Relaxed surfaces of FeTi2O5 (Cmcm)

Miller indices refer to the conventional cell with roughly a = 3.8 Å, b = 9.7 Å, c = 10.1 Å. A slab's termination, or an adsorbate's site, needn't be the most stable one. Unless it was free, the lattice is the bulk crystal's, which may come from another functional.

A (023) slab with H2O added as an adsorbate (Fe12H2O61Ti24), relaxed in r2SCAN+U with the first 32 atoms held:
99
Lattice="7.4758 0 0 1.8694 17.8789 0 0 0 22.635" pbc="T T F"
O 1.869 6.598 6.084
O 5.607 6.598 6.082
O 3.738 0.792 6.444
O 7.474 0.793 6.444
O 5.607 3.589 6.649
O 1.869 3.587 6.652
O 3.738 8.826 6.745
O 7.475 8.826 6.745
Fe 3.74 2.828 6.84
Fe 7.473 2.828 6.84
Ti 1.87 8.146 7.008
Ti 5.607 8.145 7.005
O 1.869 14.906 6.98
O 5.607 14.907 6.98
Ti 1.869 17.209 7.276
Ti 5.607 17.209 7.276
Ti 1.869 5.281 7.419
Ti 5.606 5.285 7.42
O 3.738 16.64 7.361
O 7.476 16.639 7.363
Ti 3.739 14.565 7.486
Ti 7.476 14.565 7.486
Fe 3.737 10.625 7.711
Fe 7.477 10.624 7.71
O 3.738 5.119 7.88
O 7.476 5.119 7.88
O 3.738 12.809 7.907
O 7.476 12.808 7.907
O 1.869 10.161 8.259
O 5.607 10.162 8.258
O 1.869 7.187 8.472
O 5.607 7.187 8.472
O 3.738 2.571 8.894
O 7.475 2.57 8.894
O 1.869 17.638 9.132
O 5.607 17.638 9.132
O 3.741 14.83 9.325
O 7.474 14.83 9.325
O 1.869 4.696 9.531
O 5.606 4.692 9.518
Fe 3.738 16.875 9.724
Fe 7.475 16.874 9.724
Ti 3.742 4.253 9.785
Ti 7.471 4.252 9.784
Ti 3.746 13.063 9.947
Ti 7.469 13.062 9.947
O 3.742 10.975 10.014
O 7.472 10.973 10.014
O 1.87 12.613 10.084
O 5.607 12.614 10.089
Ti 5.607 10.511 10.175
Ti 1.87 10.552 10.156
Ti 3.738 1.436 10.371
Ti 7.475 1.436 10.37
Fe 1.867 6.72 10.373
Fe 5.605 6.758 10.379
O 1.869 1.017 10.629
O 5.607 1.017 10.63
O 1.874 8.77 10.77
O 5.608 8.777 10.848
O 3.758 5.985 10.979
O 7.453 5.983 10.979
O 3.739 3.139 11.263
O 7.475 3.139 11.262
O 3.737 16.382 11.619
O 7.477 16.382 11.619
O 3.739 13.422 11.853
O 7.477 13.423 11.852
O 1.871 10.823 12.208
O 5.608 10.841 12.225
O 3.738 0.579 12.271
O 7.476 0.581 12.272
Fe 1.87 12.934 12.413
Fe 5.608 12.937 12.428
Ti 1.874 9.026 12.592
Ti 1.869 0.413 12.743
Ti 5.607 0.413 12.743
Ti 5.623 9.08 12.726
Ti 3.74 6.409 12.815
Ti 7.468 6.404 12.815
O 1.864 6.944 12.752
O 5.605 7 12.838
O 3.695 8.684 13.149
O 7.514 8.689 13.141
Ti 3.738 15.406 13.068
Ti 7.478 15.406 13.068
Fe 3.738 2.931 13.32
Fe 7.477 2.927 13.319
O 1.871 14.745 13.35
O 5.608 14.748 13.351
O 1.87 2.115 13.495
O 5.606 2.115 13.494
O 3.741 4.946 13.679
O 7.467 4.942 13.678
O 3.739 16.955 14.028
O 7.478 16.955 14.027
O 5.55 9.422 14.92
H 4.706 9.048 15.2
H 6.253 8.954 15.384

A (023) slab with H2O added as an adsorbate (Fe12H2O61Ti24), relaxed in r2SCAN+U with the first 32 atoms held:
99
Lattice="7.4758 0 0 1.8694 17.8789 0 0 0 22.635" pbc="T T F"
O 1.869 6.598 6.084
O 5.607 6.598 6.082
O 3.738 0.792 6.444
O 7.474 0.793 6.444
O 5.607 3.589 6.649
O 1.869 3.587 6.652
O 3.738 8.826 6.745
O 7.475 8.826 6.745
Fe 3.74 2.828 6.84
Fe 7.473 2.828 6.84
Ti 1.87 8.146 7.008
Ti 5.607 8.145 7.005
O 1.869 14.906 6.98
O 5.607 14.907 6.98
Ti 1.869 17.209 7.276
Ti 5.607 17.209 7.276
Ti 1.869 5.281 7.419
Ti 5.606 5.285 7.42
O 3.738 16.64 7.361
O 7.476 16.639 7.363
Ti 3.739 14.565 7.486
Ti 7.476 14.565 7.486
Fe 3.737 10.625 7.711
Fe 7.477 10.624 7.71
O 3.738 5.119 7.88
O 7.476 5.119 7.88
O 3.738 12.809 7.907
O 7.476 12.808 7.907
O 1.869 10.161 8.259
O 5.607 10.162 8.258
O 1.869 7.187 8.472
O 5.607 7.187 8.472
O 3.75 2.565 8.882
O 7.507 2.567 8.888
O 1.923 17.616 9.156
O 5.588 17.598 9.167
O 7.466 14.835 9.316
O 3.73 14.836 9.355
O 1.875 4.689 9.525
O 5.611 4.691 9.516
Fe 7.503 16.865 9.718
Ti 3.745 4.244 9.785
Ti 7.481 4.262 9.785
Ti 7.459 13.062 9.932
O 3.722 10.958 10.01
O 7.463 10.966 10.009
Ti 3.71 13.075 9.988
Fe 3.73 16.813 9.979
Ti 1.857 10.539 10.148
Ti 5.591 10.549 10.148
O 1.847 12.599 10.086
O 5.585 12.602 10.08
Ti 3.791 1.41 10.338
Ti 7.515 1.436 10.344
Fe 1.872 6.719 10.369
Fe 5.605 6.727 10.371
O 5.663 1.018 10.602
O 1.905 1.016 10.664
O 1.857 8.76 10.781
O 5.599 8.772 10.787
O 3.74 5.975 10.991
O 7.475 5.977 10.984
O 3.789 3.133 11.25
O 7.481 3.149 11.248
O 7.591 16.406 11.614
O 7.429 13.459 11.776
O 3.69 13.284 11.866
O 3.611 16.369 11.939
O 3.811 0.607 12.215
O 1.849 10.793 12.219
O 5.605 10.819 12.224
O 7.526 0.676 12.331
Fe 1.827 12.834 12.44
Fe 5.571 12.936 12.364
Ti 1.857 9.011 12.607
Ti 5.604 9.036 12.609
Ti 5.674 0.42 12.722
Ti 1.951 0.649 12.751
Ti 3.739 6.446 12.818
Ti 7.471 6.426 12.82
O 1.864 6.962 12.756
O 5.608 6.97 12.754
O 3.734 8.667 13.122
O 7.472 8.672 13.129
Ti 7.454 15.409 13.079
Fe 7.442 3.01 13.302
Fe 3.885 3.079 13.314
O 1.935 2.303 13.442
O 5.724 14.78 13.394
O 5.632 2.136 13.491
Ti 4.145 15.778 13.537
O 3.744 5.011 13.737
O 7.473 4.977 13.711
O 8.763 14.214 13.784
O 7.541 16.967 14.027
O 4.223 17.407 14.219
H 1.994 14.489 14.456
O 3.266 14.928 15.017
H 3.183 15.477 15.801

A (023) slab with H2O added as an adsorbate (Fe12H2O61Ti24), relaxed in r2SCAN+U with the first 32 atoms held:
99
Lattice="7.4758 0 0 1.8694 17.8789 0 0 0 22.635" pbc="T T F"
O 1.869 6.598 6.084
O 5.607 6.598 6.082
O 3.738 0.792 6.444
O 7.474 0.793 6.444
O 5.607 3.589 6.649
O 1.869 3.587 6.652
O 3.738 8.826 6.745
O 7.475 8.826 6.745
Fe 3.74 2.828 6.84
Fe 7.473 2.828 6.84
Ti 1.87 8.146 7.008
Ti 5.607 8.145 7.005
O 1.869 14.906 6.98
O 5.607 14.907 6.98
Ti 1.869 17.209 7.276
Ti 5.607 17.209 7.276
Ti 1.869 5.281 7.419
Ti 5.606 5.285 7.42
O 3.738 16.64 7.361
O 7.476 16.639 7.363
Ti 3.739 14.565 7.486
Ti 7.476 14.565 7.486
Fe 3.737 10.625 7.711
Fe 7.477 10.624 7.71
O 3.738 5.119 7.88
O 7.476 5.119 7.88
O 3.738 12.809 7.907
O 7.476 12.808 7.907
O 1.869 10.161 8.259
O 5.607 10.162 8.258
O 1.869 7.187 8.472
O 5.607 7.187 8.472
O 3.737 2.569 8.894
O 7.476 2.57 8.894
O 1.869 17.638 9.132
O 5.607 17.638 9.132
O 3.741 14.831 9.325
O 7.473 14.83 9.325
O 1.869 4.695 9.53
O 5.607 4.688 9.514
Fe 3.738 16.875 9.724
Fe 7.476 16.875 9.725
Ti 3.742 4.252 9.784
Ti 7.471 4.252 9.784
Ti 3.746 13.063 9.948
Ti 7.469 13.063 9.948
O 3.742 10.976 10.015
O 7.472 10.976 10.015
O 1.869 12.615 10.084
O 5.607 12.616 10.09
Ti 5.607 10.513 10.175
Ti 1.869 10.554 10.155
Ti 3.738 1.436 10.371
Ti 7.475 1.436 10.371
Fe 1.869 6.722 10.375
Fe 5.607 6.761 10.378
O 1.869 1.018 10.63
O 5.606 1.017 10.63
O 1.871 8.773 10.767
O 5.608 8.779 10.844
O 3.761 5.98 10.975
O 7.452 5.981 10.975
O 3.74 3.139 11.262
O 7.474 3.139 11.262
O 3.737 16.382 11.619
O 7.477 16.382 11.619
O 3.738 13.424 11.853
O 7.477 13.424 11.853
O 1.869 10.823 12.208
O 5.608 10.838 12.225
O 3.737 0.581 12.272
O 7.475 0.582 12.273
Fe 1.87 12.934 12.414
Fe 5.608 12.937 12.427
Ti 1.871 9.025 12.591
Ti 1.869 0.416 12.744
Ti 5.607 0.416 12.744
O 1.869 6.943 12.73
Ti 5.609 9.075 12.725
Ti 3.743 6.407 12.812
Ti 7.47 6.408 12.811
O 5.606 6.999 12.825
O 3.695 8.68 13.149
O 7.518 8.68 13.148
Ti 3.738 15.407 13.068
Ti 7.477 15.408 13.068
Fe 3.737 2.934 13.321
Fe 7.476 2.933 13.32
O 1.869 14.746 13.35
O 5.607 14.75 13.351
O 1.869 2.119 13.494
O 5.606 2.118 13.495
O 3.743 4.95 13.683
O 7.47 4.948 13.679
O 3.737 16.957 14.027
O 7.477 16.957 14.028
O 5.603 9.415 14.918
H 4.822 9.001 15.299
H 6.384 9.005 15.307

A (023) slab with H2O added as an adsorbate (Fe12H2O61Ti24), relaxed in r2SCAN+U with the first 32 atoms held:
99
Lattice="7.4758 0 0 1.8694 17.8789 0 0 0 22.635" pbc="T T F"
O 1.869 6.598 6.084
O 5.607 6.598 6.082
O 3.738 0.792 6.444
O 7.474 0.793 6.444
O 5.607 3.589 6.649
O 1.869 3.587 6.652
O 3.738 8.826 6.745
O 7.475 8.826 6.745
Fe 3.74 2.828 6.84
Fe 7.473 2.828 6.84
Ti 1.87 8.146 7.008
Ti 5.607 8.145 7.005
O 1.869 14.906 6.98
O 5.607 14.907 6.98
Ti 1.869 17.209 7.276
Ti 5.607 17.209 7.276
Ti 1.869 5.281 7.419
Ti 5.606 5.285 7.42
O 3.738 16.64 7.361
O 7.476 16.639 7.363
Ti 3.739 14.565 7.486
Ti 7.476 14.565 7.486
Fe 3.737 10.625 7.711
Fe 7.477 10.624 7.71
O 3.738 5.119 7.88
O 7.476 5.119 7.88
O 3.738 12.809 7.907
O 7.476 12.808 7.907
O 1.869 10.161 8.259
O 5.607 10.162 8.258
O 1.869 7.187 8.472
O 5.607 7.187 8.472
O 3.741 2.57 8.894
O 7.473 2.57 8.894
O 1.862 17.635 9.133
O 5.614 17.636 9.132
O 3.737 14.832 9.322
O 7.476 14.83 9.33
O 1.869 4.689 9.525
O 5.607 4.693 9.523
Fe 3.739 16.886 9.705
Ti 3.739 4.249 9.788
Ti 7.475 4.25 9.788
Fe 7.475 16.864 9.769
Ti 3.738 13.067 9.942
O 3.738 10.978 10.009
O 7.476 10.978 10.013
Ti 7.476 13.072 9.958
O 1.868 12.614 10.083
O 5.608 12.614 10.082
Ti 1.869 10.549 10.161
Ti 5.608 10.549 10.159
Ti 3.74 1.432 10.369
Ti 7.474 1.432 10.368
Fe 1.869 6.726 10.373
Fe 5.606 6.727 10.374
O 1.87 1.029 10.624
O 5.607 1.007 10.632
O 1.87 8.771 10.792
O 5.607 8.772 10.791
O 3.737 5.979 10.986
O 7.476 5.98 10.986
O 3.747 3.136 11.263
O 7.469 3.136 11.262
O 3.739 16.406 11.593
O 7.472 16.358 11.663
O 3.738 13.423 11.836
O 7.477 13.41 11.864
O 1.87 10.825 12.214
O 5.606 10.826 12.214
O 3.741 0.578 12.272
O 7.475 0.578 12.27
Fe 1.875 12.926 12.427
Fe 5.602 12.929 12.425
Ti 1.87 9.029 12.618
Ti 5.607 9.031 12.617
Ti 1.87 0.415 12.738
Ti 5.608 0.394 12.744
Ti 3.738 6.399 12.828
Ti 7.476 6.402 12.828
O 1.87 6.969 12.785
O 5.606 6.969 12.783
Ti 3.741 15.413 13.03
O 3.738 8.7 13.132
O 7.476 8.698 13.13
Ti 7.486 15.376 13.136
Fe 3.743 2.919 13.32
Fe 7.471 2.919 13.319
O 5.564 14.749 13.334
O 1.915 14.75 13.329
O 1.87 2.114 13.495
O 5.608 2.101 13.496
O 3.739 4.932 13.676
O 7.475 4.934 13.675
O 3.74 16.956 14.018
O 7.49 16.96 14.058
O 7.457 14.353 15.206
H 6.635 14.693 15.579
H 8.176 14.783 15.682

A (023) slab with NH3 added as an adsorbate (Fe12H3NO60Ti24), relaxed in r2SCAN+U with the first 32 atoms held:
100
Lattice="7.4758 0 0 1.8694 17.8789 0 0 0 22.635" pbc="T T F"
O 1.869 6.598 6.084
O 5.607 6.598 6.082
O 3.738 0.792 6.444
O 7.474 0.793 6.444
O 5.607 3.589 6.649
O 1.869 3.587 6.652
O 3.738 8.826 6.745
O 7.475 8.826 6.745
Fe 3.74 2.828 6.84
Fe 7.473 2.828 6.84
Ti 1.87 8.146 7.008
Ti 5.607 8.145 7.005
O 1.869 14.906 6.98
O 5.607 14.907 6.98
Ti 1.869 17.209 7.276
Ti 5.607 17.209 7.276
Ti 1.869 5.281 7.419
Ti 5.606 5.285 7.42
O 3.738 16.64 7.361
O 7.476 16.639 7.363
Ti 3.739 14.565 7.486
Ti 7.476 14.565 7.486
Fe 3.737 10.625 7.711
Fe 7.477 10.624 7.71
O 3.738 5.119 7.88
O 7.476 5.119 7.88
O 3.738 12.809 7.907
O 7.476 12.808 7.907
O 1.869 10.161 8.259
O 5.607 10.162 8.258
O 1.869 7.187 8.472
O 5.607 7.187 8.472
O 3.741 2.57 8.894
O 7.472 2.57 8.894
O 1.868 17.638 9.132
O 5.606 17.638 9.131
O 3.737 14.83 9.324
O 7.478 14.829 9.324
O 1.869 4.686 9.512
O 5.607 4.697 9.532
Fe 3.737 16.874 9.723
Fe 7.475 16.874 9.723
Ti 3.733 4.254 9.785
Ti 7.481 4.255 9.785
Ti 3.729 13.059 9.943
Ti 7.485 13.059 9.943
O 3.734 10.976 10.016
O 7.48 10.976 10.016
O 1.869 12.62 10.092
O 5.607 12.616 10.085
Ti 1.869 10.5 10.186
Ti 5.607 10.552 10.152
Ti 3.737 1.437 10.37
Ti 7.475 1.437 10.37
Fe 5.606 6.719 10.377
Fe 1.869 6.765 10.378
O 1.868 1.016 10.63
O 5.606 1.016 10.631
O 1.869 8.776 10.844
O 5.606 8.772 10.756
O 3.707 5.98 10.977
O 7.506 5.981 10.977
O 3.735 3.138 11.262
O 7.477 3.139 11.262
O 3.735 16.381 11.618
O 7.475 16.38 11.618
O 3.738 13.423 11.855
O 7.476 13.422 11.856
O 1.866 10.84 12.227
O 5.607 10.819 12.21
O 3.737 0.578 12.271
O 7.475 0.58 12.273
Fe 1.87 12.943 12.416
Fe 5.607 12.935 12.405
Ti 5.605 9.016 12.58
Ti 1.869 0.416 12.743
Ti 5.606 0.415 12.743
O 5.606 6.934 12.719
Ti 3.731 6.409 12.814
Ti 7.481 6.408 12.816
O 1.868 7.006 12.847
Ti 1.865 9.068 12.75
O 3.783 8.672 13.132
O 7.428 8.671 13.131
Ti 3.739 15.407 13.067
Ti 7.474 15.406 13.067
Fe 3.738 2.936 13.319
Fe 7.475 2.934 13.319
O 1.87 14.745 13.357
O 5.608 14.744 13.353
O 1.869 2.116 13.496
O 5.606 2.116 13.495
O 3.733 4.949 13.682
O 7.48 4.947 13.682
O 3.74 16.955 14.028
O 7.475 16.954 14.028
N 1.886 9.616 14.949
H 2.578 10.334 15.125
H 8.459 9.95 15.266
H 2.134 8.811 15.514

A (023) slab with NH3 added as an adsorbate (Fe12H3NO60Ti24), relaxed in r2SCAN+U with the first 32 atoms held:
100
Lattice="7.4758 0 0 1.8694 17.8789 0 0 0 22.635" pbc="T T F"
O 1.869 6.598 6.084
O 5.607 6.598 6.082
O 3.738 0.792 6.444
O 7.474 0.793 6.444
O 5.607 3.589 6.649
O 1.869 3.587 6.652
O 3.738 8.826 6.745
O 7.475 8.826 6.745
Fe 3.74 2.828 6.84
Fe 7.473 2.828 6.84
Ti 1.87 8.146 7.008
Ti 5.607 8.145 7.005
O 1.869 14.906 6.98
O 5.607 14.907 6.98
Ti 1.869 17.209 7.276
Ti 5.607 17.209 7.276
Ti 1.869 5.281 7.419
Ti 5.606 5.285 7.42
O 3.738 16.64 7.361
O 7.476 16.639 7.363
Ti 3.739 14.565 7.486
Ti 7.476 14.565 7.486
Fe 3.737 10.625 7.711
Fe 7.477 10.624 7.71
O 3.738 5.119 7.88
O 7.476 5.119 7.88
O 3.738 12.809 7.907
O 7.476 12.808 7.907
O 1.869 10.161 8.259
O 5.607 10.162 8.258
O 1.869 7.187 8.472
O 5.607 7.187 8.472
O 3.742 2.58 8.91
O 7.473 2.566 8.888
O 1.867 17.632 9.131
O 5.607 17.642 9.129
O 3.737 14.831 9.325
O 7.477 14.831 9.325
O 1.869 4.691 9.528
O 5.608 4.693 9.531
Fe 3.745 16.877 9.722
Fe 7.467 16.876 9.724
Ti 7.476 4.24 9.781
Ti 3.738 4.251 9.81
Ti 3.739 13.071 9.949
O 3.738 10.979 10.011
O 7.476 10.98 10.011
Ti 7.476 13.071 9.95
O 1.87 12.616 10.081
O 5.607 12.616 10.079
Ti 1.869 10.553 10.157
Ti 5.607 10.552 10.154
Ti 7.473 1.42 10.365
Ti 3.735 1.453 10.393
Fe 1.867 6.728 10.371
Fe 5.614 6.728 10.372
O 1.871 1.011 10.619
O 5.599 1.016 10.627
O 1.867 8.779 10.793
O 5.615 8.779 10.791
O 3.74 5.995 10.986
O 7.479 5.98 10.991
O 3.722 3.144 11.296
O 7.476 3.126 11.256
O 3.763 16.361 11.613
O 7.451 16.357 11.612
O 3.738 13.416 11.853
O 7.474 13.413 11.853
O 7.475 0.508 12.213
O 1.873 10.835 12.216
O 5.606 10.834 12.216
O 3.732 0.584 12.282
Fe 1.868 12.932 12.427
Fe 5.606 12.927 12.432
Ti 1.869 9.042 12.617
Ti 5.614 9.042 12.616
Ti 1.859 0.394 12.721
Ti 5.612 0.411 12.725
Ti 3.744 6.44 12.822
Ti 7.481 6.415 12.825
O 1.867 6.987 12.781
O 5.619 6.988 12.78
O 3.742 8.704 13.132
O 7.48 8.717 13.136
Ti 3.739 15.395 13.068
Ti 7.468 15.403 13.072
Fe 7.461 2.949 13.301
O 1.867 14.74 13.349
Fe 3.68 2.938 13.442
O 5.603 14.73 13.365
O 1.801 2.082 13.472
O 5.669 2.079 13.48
O 3.752 4.994 13.7
O 7.488 4.954 13.692
O 3.73 16.943 14.025
O 7.474 16.95 14.027
N 3.772 2.654 15.612
H 4.518 2.012 15.852
H 2.901 2.27 15.957
H 3.942 3.535 16.083

A (023) slab with NH3 added as an adsorbate (Fe12H3NO60Ti24), relaxed in r2SCAN+U with the first 32 atoms held:
100
Lattice="7.4758 0 0 1.8694 17.8789 0 0 0 22.635" pbc="T T F"
O 1.869 6.598 6.084
O 5.607 6.598 6.082
O 3.738 0.792 6.444
O 7.474 0.793 6.444
O 5.607 3.589 6.649
O 1.869 3.587 6.652
O 3.738 8.826 6.745
O 7.475 8.826 6.745
Fe 3.74 2.828 6.84
Fe 7.473 2.828 6.84
Ti 1.87 8.146 7.008
Ti 5.607 8.145 7.005
O 1.869 14.906 6.98
O 5.607 14.907 6.98
Ti 1.869 17.209 7.276
Ti 5.607 17.209 7.276
Ti 1.869 5.281 7.419
Ti 5.606 5.285 7.42
O 3.738 16.64 7.361
O 7.476 16.639 7.363
Ti 3.739 14.565 7.486
Ti 7.476 14.565 7.486
Fe 3.737 10.625 7.711
Fe 7.477 10.624 7.71
O 3.738 5.119 7.88
O 7.476 5.119 7.88
O 3.738 12.809 7.907
O 7.476 12.808 7.907
O 1.869 10.161 8.259
O 5.607 10.162 8.258
O 1.869 7.187 8.472
O 5.607 7.187 8.472
O 3.739 2.586 8.893
O 7.474 2.581 8.9
O 1.869 17.64 9.13
O 5.607 17.637 9.128
O 3.737 14.832 9.324
O 7.477 14.832 9.323
O 1.866 4.699 9.532
O 5.61 4.699 9.532
Fe 3.737 16.876 9.722
Fe 7.477 16.877 9.721
Ti 3.738 4.29 9.823
Ti 7.476 4.259 9.794
Ti 3.739 13.067 9.945
Ti 7.475 13.067 9.941
O 3.738 10.983 10.018
O 7.476 10.98 9.991
O 1.869 12.618 10.075
O 5.607 12.618 10.072
Ti 1.867 10.551 10.159
Ti 5.609 10.551 10.156
Ti 3.737 1.448 10.339
Ti 7.475 1.437 10.372
Fe 1.906 6.726 10.383
Fe 5.569 6.726 10.383
O 1.872 1.012 10.624
O 5.603 1.014 10.624
O 1.893 8.771 10.791
O 5.582 8.771 10.79
O 3.737 5.976 11.036
O 7.475 6.006 11.003
O 3.737 3.13 11.255
O 7.477 3.137 11.272
O 3.761 16.364 11.614
O 7.452 16.368 11.613
O 7.474 13.426 11.845
O 3.74 13.414 11.852
O 7.476 0.526 12.237
O 1.816 10.841 12.193
O 5.659 10.841 12.192
O 3.738 0.593 12.295
Fe 1.866 12.923 12.418
Fe 5.611 12.919 12.425
Ti 1.887 9.044 12.609
Ti 5.586 9.045 12.608
Ti 1.858 0.378 12.733
Ti 5.617 0.379 12.733
Ti 7.475 6.443 12.83
O 1.902 6.978 12.843
O 5.573 6.977 12.842
Ti 3.737 6.298 12.989
O 7.475 8.676 13.131
O 3.738 8.898 13.126
Ti 3.741 15.38 13.06
Ti 7.473 15.381 13.058
Fe 3.738 2.755 13.285
Fe 7.477 2.954 13.332
O 1.87 14.73 13.341
O 5.607 14.723 13.358
O 1.827 2.069 13.506
O 5.648 2.07 13.505
O 3.734 4.729 13.608
O 7.475 4.983 13.714
O 3.729 16.924 14.024
O 7.485 16.925 14.023
N 3.735 6.886 15.196
H 3.738 7.876 15.404
H 2.917 6.46 15.616
H 4.546 6.452 15.623

A (023) slab with NH3 added as an adsorbate (Fe12H3NO60Ti24), relaxed in r2SCAN+U with the first 32 atoms held:
100
Lattice="7.4758 0 0 1.8694 17.8789 0 0 0 22.635" pbc="T T F"
O 1.869 6.598 6.084
O 5.607 6.598 6.082
O 3.738 0.792 6.444
O 7.474 0.793 6.444
O 5.607 3.589 6.649
O 1.869 3.587 6.652
O 3.738 8.826 6.745
O 7.475 8.826 6.745
Fe 3.74 2.828 6.84
Fe 7.473 2.828 6.84
Ti 1.87 8.146 7.008
Ti 5.607 8.145 7.005
O 1.869 14.906 6.98
O 5.607 14.907 6.98
Ti 1.869 17.209 7.276
Ti 5.607 17.209 7.276
Ti 1.869 5.281 7.419
Ti 5.606 5.285 7.42
O 3.738 16.64 7.361
O 7.476 16.639 7.363
Ti 3.739 14.565 7.486
Ti 7.476 14.565 7.486
Fe 3.737 10.625 7.711
Fe 7.477 10.624 7.71
O 3.738 5.119 7.88
O 7.476 5.119 7.88
O 3.738 12.809 7.907
O 7.476 12.808 7.907
O 1.869 10.161 8.259
O 5.607 10.162 8.258
O 1.869 7.187 8.472
O 5.607 7.187 8.472
O 3.741 2.57 8.895
O 7.473 2.57 8.895
O 1.869 17.638 9.132
O 5.607 17.638 9.132
O 3.737 14.83 9.323
O 7.478 14.829 9.324
O 1.869 4.685 9.512
O 5.607 4.697 9.533
Fe 3.738 16.875 9.722
Fe 7.476 16.874 9.722
Ti 3.733 4.254 9.785
Ti 7.481 4.254 9.785
Ti 3.729 13.059 9.942
Ti 7.485 13.059 9.942
O 3.734 10.977 10.016
O 7.48 10.977 10.016
O 1.869 12.622 10.091
O 5.607 12.616 10.085
Ti 1.869 10.5 10.185
Ti 5.607 10.552 10.151
Ti 3.737 1.437 10.37
Ti 7.475 1.437 10.37
Fe 5.607 6.719 10.377
Fe 1.869 6.767 10.377
O 1.868 1.017 10.63
O 5.606 1.016 10.632
O 1.869 8.777 10.841
O 5.607 8.772 10.756
O 3.707 5.98 10.978
O 7.507 5.979 10.979
O 3.735 3.139 11.263
O 7.477 3.138 11.263
O 3.739 16.379 11.616
O 7.474 16.379 11.616
O 3.739 13.425 11.855
O 7.475 13.425 11.855
O 1.869 10.839 12.229
O 5.607 10.819 12.212
O 3.737 0.579 12.273
O 7.475 0.578 12.273
Fe 1.87 12.942 12.414
Fe 5.607 12.934 12.405
Ti 5.607 9.017 12.581
Ti 1.868 0.415 12.744
Ti 5.606 0.415 12.743
O 5.607 6.933 12.717
Ti 1.869 9.067 12.749
Ti 3.732 6.407 12.816
Ti 7.482 6.408 12.816
O 1.869 7.006 12.848
O 3.784 8.671 13.131
O 7.43 8.672 13.131
Ti 3.74 15.405 13.064
Ti 7.474 15.405 13.064
Fe 3.737 2.934 13.32
Fe 7.474 2.935 13.32
O 1.869 14.745 13.354
O 5.607 14.743 13.352
O 1.868 2.115 13.496
O 5.606 2.116 13.495
O 3.734 4.947 13.684
O 7.481 4.948 13.685
O 3.739 16.953 14.026
O 7.475 16.953 14.026
N 1.871 9.649 14.934
H 2.68 10.219 15.15
H 8.51 10.17 15.165
H 1.902 8.832 15.534
